Relaxed structures: Mg3F2Br4

Biaxial strain was applied to Mg3F2Br4 in the (001) plane. Positive strain is tensile. Indices refer to the conventional cell of the ordered crystal (I4/mmm). The atoms and the rest of the lattice relaxed, so that the only stress is the imposed one.

Mg3F2Br4 (I4/mmm), relaxed in RPBE (VASP):
{"group": "I4/mmm", "cell": {"a": 8.007, "c": 7.747}, "sites": [["Br", "8h", 0.2286, 0.2286, 0.5], ["F", "4d", 0, 0.5, 0.25], ["Mg", "2b", 0, 0, 0.5], ["Mg", "4c", 0, 0.5, 0]]}

Mg3F2Br4 (I4/mmm), -1.2% biaxial strain in the (001) plane, relaxed in PBEsol (Quantum ESPRESSO):
{"group": "I4/mmm", "cell": {"a": 7.631, "c": 7.581}, "sites": [["Br", "8h", 0.2361, 0.2361, 0.5], ["F", "4d", 0, 0.5, 0.25], ["Mg", "2b", 0, 0, 0.5], ["Mg", "4c", 0, 0.5, 0]]}

Mg3F2Br4 (I4/mmm), -1.2% biaxial strain in the (001) plane, relaxed in RPBE (VASP):
{"group": "I4/mmm", "cell": {"a": 7.911, "c": 7.765}, "sites": [["Br", "8h", 0.231, 0.231, 0.5], ["F", "4d", 0, 0.5, 0.25], ["Mg", "2b", 0, 0, 0.5], ["Mg", "4c", 0, 0.5, 0]]}

Mg3F2Br4 (I4/mmm), +1.2% biaxial strain in the (001) plane, relaxed in PBEsol (Quantum ESPRESSO):
{"group": "I4/mmm", "cell": {"a": 7.816, "c": 7.553}, "sites": [["Br", "8h", 0.2312, 0.2312, 0.5], ["F", "4d", 0, 0.5, 0.25], ["Mg", "2b", 0, 0, 0.5], ["Mg", "4c", 0, 0.5, 0]]}

Mg3F2Br4 (I4/mmm), +1.2% biaxial strain in the (001) plane, relaxed in RPBE (VASP):
{"group": "I4/mmm", "cell": {"a": 8.103, "c": 7.73}, "sites": [["Br", "8h", 0.2262, 0.2262, 0.5], ["F", "4d", 0, 0.5, 0.25], ["Mg", "2b", 0, 0, 0.5], ["Mg", "4c", 0, 0.5, 0]]}

Mg3F2Br4 (I4/mmm), +2.4% biaxial strain in the (001) plane, relaxed in PBEsol (Quantum ESPRESSO):
{"group": "I4/mmm", "cell": {"a": 7.909, "c": 7.54}, "sites": [["Br", "8h", 0.2287, 0.2287, 0.5], ["F", "4d", 0, 0.5, 0.25], ["Mg", "2b", 0, 0, 0.5], ["Mg", "4c", 0, 0.5, 0]]}

Mg3F2Br4 (I4/mmm), +2.4% biaxial strain in the (001) plane, relaxed in RPBE (VASP):
{"group": "I4/mmm", "cell": {"a": 8.199, "c": 7.713}, "sites": [["Br", "8h", 0.2239, 0.2239, 0.5], ["F", "4d", 0, 0.5, 0.25], ["Mg", "2b", 0, 0, 0.5], ["Mg", "4c", 0, 0.5, 0]]}

Mg3F2Br4 (I4/mmm), +2.4% biaxial strain in the (001) plane, other dimensions held, relaxed in PBEsol (Quantum ESPRESSO):
{"group": "I4/mmm", "cell": {"a": 7.909, "c": 7.567}, "sites": [["Br", "8h", 0.2288, 0.2288, 0.5], ["F", "4d", 0, 0.5, 0.25], ["Mg", "2b", 0, 0, 0.5], ["Mg", "4c", 0, 0.5, 0]]}

Mg3F2Br4 (I4/mmm), +2.4% biaxial strain in the (001) plane, other dimensions held, relaxed in RPBE (VASP):
{"group": "I4/mmm", "cell": {"a": 8.199, "c": 7.747}, "sites": [["Br", "8h", 0.224, 0.224, 0.5], ["F", "4d", 0, 0.5, 0.25], ["Mg", "2b", 0, 0, 0.5], ["Mg", "4c", 0, 0.5, 0]]}
